Relaxed structures: I-42d AgAlSe2(110) on R-3m YOF(0001)

2 cells of AgAlSe2(110) on 7 of YOF(0001), with [1-11] along [10-10]; the film is strained by −0.7% and −4.8% in the plane and +2.9% along its normal. The learned potential PET-MAD placed the film on the substrate, for up to three pairs of terminations. DFT then relaxed up to 6 Å on each side of the interface, with the rest of the substrate held and the rest of the film rigid, and the same atoms of each slab alone.

The interface (18 Ag, 18 Al, 42 F, 42 O, 36 Se and 42 Y atoms), relaxed in r2SCAN+rVV10:
198
Lattice="0 6.5576 0 -13.2511 -3.2788 0 0 0 51.2" pbc="T T F"
F -11.356 -2.182 6.697
F -13.249 1.097 6.697
F -9.463 1.097 6.697
F -5.676 1.097 6.697
F -1.891 1.097 6.697
F -7.569 4.375 6.697
F -3.784 4.376 6.697
Y -9.465 -1.093 7.759
Y -5.679 -1.093 7.759
Y -11.358 2.186 7.759
Y -7.572 2.186 7.759
Y -3.786 2.186 7.759
Y 0 2.185 7.759
Y -1.893 5.464 7.759
O -13.25 -3.279 8.33
O -11.357 0 8.33
O -7.571 0 8.33
O -3.784 0 8.33
O -9.464 3.279 8.33
O -5.678 3.279 8.33
O -1.892 3.279 8.33
O -9.464 -1.092 10.015
O -5.678 -1.092 10.015
O -11.358 2.186 10.015
O -7.572 2.186 10.015
O -3.785 2.186 10.015
O 0.001 2.186 10.015
O -1.893 5.465 10.015
Y -11.359 0.001 10.578
Y -7.573 0.001 10.578
Y -3.787 0 10.578
Y -0.001 0 10.578
Y -9.466 3.279 10.578
Y -5.68 3.279 10.578
Y -1.894 3.279 10.578
F -11.358 -2.186 11.637
F -9.465 1.093 11.637
F -5.679 1.093 11.637
F -1.893 1.093 11.637
F -7.572 4.372 11.637
F -3.786 4.372 11.637
F 0 4.372 11.637
F -11.358 0 12.994
F -7.572 0 12.994
F -3.786 0 12.994
F 0 0 12.994
F -9.465 3.279 12.994
F -5.679 3.279 12.994
F -1.893 3.279 12.994
Y -11.358 -2.186 14.04
Y -9.465 1.093 14.04
Y -5.679 1.093 14.04
Y -1.893 1.093 14.04
Y -7.572 4.372 14.04
Y -3.786 4.372 14.04
Y 0 4.372 14.04
O -9.465 -1.093 14.596
O -5.679 -1.093 14.596
O -11.358 2.186 14.596
O -7.572 2.186 14.596
O -3.786 2.186 14.596
O 0 2.186 14.596
O -1.893 5.465 14.596
O -11.358 -2.186 16.313
O -9.465 1.093 16.313
O -5.679 1.093 16.313
O -1.893 1.093 16.313
O -7.572 4.372 16.313
O -3.786 4.372 16.313
O 0 4.372 16.313
Y -9.465 -1.093 16.868
Y -5.679 -1.093 16.868
Y -11.358 2.186 16.868
Y -7.572 2.186 16.868
Y -3.786 2.186 16.868
Y 0 2.186 16.868
Y -1.893 5.465 16.868
F -11.358 0 17.915
F -7.572 0 17.915
F -3.786 0 17.915
F 0 0 17.915
F -9.465 3.279 17.915
F -5.679 3.279 17.915
F -1.893 3.279 17.915
F -13.246 -1.086 19.264
F -9.441 -1.073 19.304
F -5.683 -1.095 19.263
F -11.367 2.16 19.274
F -7.565 2.194 19.267
F -3.8 2.208 19.293
F -1.88 5.432 19.272
Y -11.328 -0.009 20.344
Y -7.585 -0.001 20.323
Y -3.798 0.033 20.318
Y -9.444 3.319 20.328
Y -5.647 3.264 20.339
Y -1.913 3.26 20.336
Y -0.001 6.538 20.272
O -11.369 -2.201 20.834
O -1.881 1.076 20.819
O -13.248 1.021 20.92
O -5.725 1.065 20.881
O -9.455 1.181 20.895
O -7.499 4.344 20.905
O -3.794 4.446 20.896
O -0.024 6.52 22.492
O -11.199 -0.056 22.604
O -7.684 -0.044 22.578
O -3.782 0.126 22.613
O -5.539 3.184 22.64
O -2.04 3.205 22.592
O -9.438 3.427 22.63
Y -11.444 -2.224 23.117
Y -1.811 1.041 23.122
Y -9.457 1.221 23.147
Y -0.003 4.332 23.117
Y -3.765 4.503 23.14
Y -5.801 1.017 23.164
Y -7.457 4.321 23.157
F -11.409 2.184 23.925
F 0.001 2.234 23.891
F -5.683 -1.131 24.007
F -7.567 2.222 24.143
F -1.839 5.37 24.078
F -4.916 0.981 25.272
F -11.314 -1.708 25.381
Se -8.406 -0.675 25.765
Se -1.764 1.312 26.113
Se -4.609 3.742 26.51
Al -10.593 -0.777 26.638
Al -4.006 1.431 26.673
Se -11.334 1.504 26.706
Ag -7.169 3.945 27.016
Ag -0.525 5.791 26.986
Ag -7.415 0.082 28.115
Ag -0.708 1.826 28.458
Se -4.816 0.305 28.607
Al -4.005 4.631 28.637
Se -11.339 -1.753 28.652
Al -10.652 2.538 28.721
Se -1.649 4.308 28.849
Se -8.255 2.506 28.866
Se -4.927 3.558 30.578
Se -11.572 1.66 30.727
Al -7.296 3.558 30.814
Al -0.68 5.193 30.831
Ag -10.455 -0.753 30.924
Se -7.885 -0.706 30.878
Se -1.317 0.915 30.936
Ag -3.903 1.158 30.99
Se -8.024 2.529 32.844
Se -1.399 4.168 32.844
Al -7.327 0.281 33.002
Al -0.701 1.92 33.002
Ag -10.629 2.681 32.953
Ag -4.003 4.321 32.953
Se -11.587 -1.446 33.175
Se -4.961 0.193 33.175
Se -8.271 -0.631 34.991
Se -1.645 1.008 34.991
Al -10.637 -0.538 35.164
Al -4.011 1.101 35.164
Ag -7.314 3.494 35.212
Ag -0.688 5.133 35.212
Se -11.335 1.709 35.322
Se -4.709 3.349 35.322
Se -11.337 -1.57 37.193
Se -4.711 0.069 37.193
Ag -7.316 0.222 37.303
Ag -0.691 1.862 37.303
Al -10.64 2.74 37.352
Al -4.014 4.379 37.352
Se -8.274 2.652 37.525
Se -1.649 4.292 37.525
Se -11.562 1.87 39.396
Se -4.936 3.509 39.396
Ag -10.584 -0.567 39.505
Ag -3.958 1.073 39.505
Al -7.316 3.58 39.486
Al -0.69 5.219 39.486
Se -7.981 -0.726 39.667
Se -1.355 0.913 39.667
Se -8.138 2.5 41.438
Se -1.512 4.139 41.438
Al -7.247 0.312 41.707
Al -0.621 1.952 41.707
Se -11.485 -1.526 41.788
Se -4.859 0.114 41.788
Ag -10.772 2.424 41.975
Ag -4.147 4.063 41.975
Al -10.393 -0.038 43.266
Al -3.768 1.602 43.266
Ag -6.839 3.743 43.283
Ag -0.214 5.382 43.283
Se -8.139 -0.518 43.731
Se -1.513 1.121 43.731
Se -11.262 1.697 44.459
Se -4.636 3.336 44.459

The strained slab of I-42d AgAlSe2(110) alone (18 Ag, 18 Al and 36 Se atoms), relaxed in r2SCAN+rVV10:
72
Lattice="0 6.5576 0 -13.2511 -3.2788 0 0 0 32" pbc="T T F"
Se -8.239 -0.732 6.687
Se -1.611 0.911 6.689
Se -11.14 1.811 7.403
Se -4.516 3.45 7.404
Al -10.119 -0.258 7.882
Al -3.493 1.383 7.882
Ag -7.061 3.907 7.923
Ag -0.434 5.548 7.923
Ag -7.49 0.07 9.049
Ag -0.866 1.707 9.054
Se -11.407 -1.515 9.411
Se -4.782 0.124 9.41
Al -10.614 2.799 9.496
Al -3.989 4.439 9.496
Se -8.25 2.532 9.764
Se -1.624 4.172 9.763
Se -11.522 1.8 11.477
Se -4.897 3.44 11.477
Se -7.888 -0.731 11.737
Se -1.264 0.908 11.738
Al -7.257 3.545 11.682
Al -0.632 5.184 11.682
Ag -10.489 -0.635 11.771
Ag -3.865 1.005 11.77
Se -7.988 2.506 13.684
Se -1.363 4.146 13.684
Al -7.291 0.258 13.842
Al -0.665 1.898 13.842
Ag -10.593 2.659 13.793
Ag -3.968 4.298 13.793
Se -11.551 -1.469 14.015
Se -4.926 0.171 14.015
Se -8.235 -0.653 15.831
Se -1.61 0.986 15.831
Al -10.601 -0.56 16.003
Al -3.976 1.079 16.003
Ag -7.278 3.472 16.052
Ag -0.652 5.111 16.052
Se -11.299 1.687 16.162
Se -4.673 3.326 16.162
Se -11.301 -1.592 18.033
Se -4.676 0.047 18.033
Ag -7.281 0.2 18.142
Ag -0.655 1.839 18.142
Al -10.604 2.717 18.192
Al -3.978 4.357 18.192
Se -8.238 2.63 18.364
Se -1.613 4.269 18.364
Se -11.526 1.848 20.235
Se -4.9 3.487 20.235
Ag -10.548 -0.589 20.345
Ag -3.923 1.05 20.345
Al -7.28 3.558 20.326
Al -0.654 5.197 20.326
Se -7.945 -0.749 20.507
Se -1.319 0.891 20.507
Se -8.102 2.477 22.278
Se -1.476 4.117 22.278
Al -7.211 0.29 22.547
Al -0.585 1.929 22.547
Se -11.449 -1.548 22.628
Se -4.823 0.091 22.628
Ag -10.736 2.402 22.815
Ag -4.111 4.041 22.815
Al -10.358 -0.06 24.106
Al -3.732 1.579 24.106
Ag -6.803 3.72 24.122
Ag -0.178 5.359 24.122
Se -8.103 -0.54 24.571
Se -1.478 1.099 24.571
Se -11.226 1.675 25.299
Se -4.601 3.314 25.299
